Relaxed surfaces of KMgAs (P4/nmm)

Miller indices refer to the conventional cell with roughly a = 4.5 Å, c = 7.7 Å. A slab's termination, or an adsorbate's site, needn't be the most stable one. Unless it was free, the lattice is the bulk crystal's, which may come from another functional.

A (001) slab (4 As, 4 K and 4 Mg atoms), relaxed in r2SCAN+rVV10:
12
Lattice="4.5323 0 0 0 4.5323 0 0 0 28.8352" pbc="T T F"
K 3.399 3.399 7.818
As 1.133 1.133 9.086
Mg 3.399 1.133 10.568
Mg 1.133 3.399 10.568
As 3.399 3.399 12.044
K 1.133 1.133 13.331
K 3.399 3.399 15.504
As 1.133 1.133 16.791
Mg 3.399 1.133 18.267
Mg 1.133 3.399 18.267
As 3.399 3.399 19.749
K 1.133 1.133 21.017

A (001) slab (6 As, 6 K and 6 Mg atoms), relaxed in r2SCAN+rVV10 with the first 6 atoms held:
18
Lattice="4.5323 0 0 0 4.5323 0 0 0 36.5633" pbc="T T F"
K 3.399 3.399 15.508
As 1.133 1.133 16.78
Mg 3.399 1.133 18.282
Mg 1.133 3.399 18.282
As 3.399 3.399 19.784
K 1.133 1.133 21.055
K 3.399 3.399 7.818
As 1.133 1.133 9.086
Mg 3.399 1.133 10.568
Mg 1.133 3.399 10.568
As 3.399 3.399 12.044
K 1.133 1.133 13.331
K 3.399 3.399 23.233
As 1.133 1.133 24.519
Mg 3.399 1.133 25.995
Mg 1.133 3.399 25.995
As 3.399 3.399 27.478
K 1.133 1.133 28.745
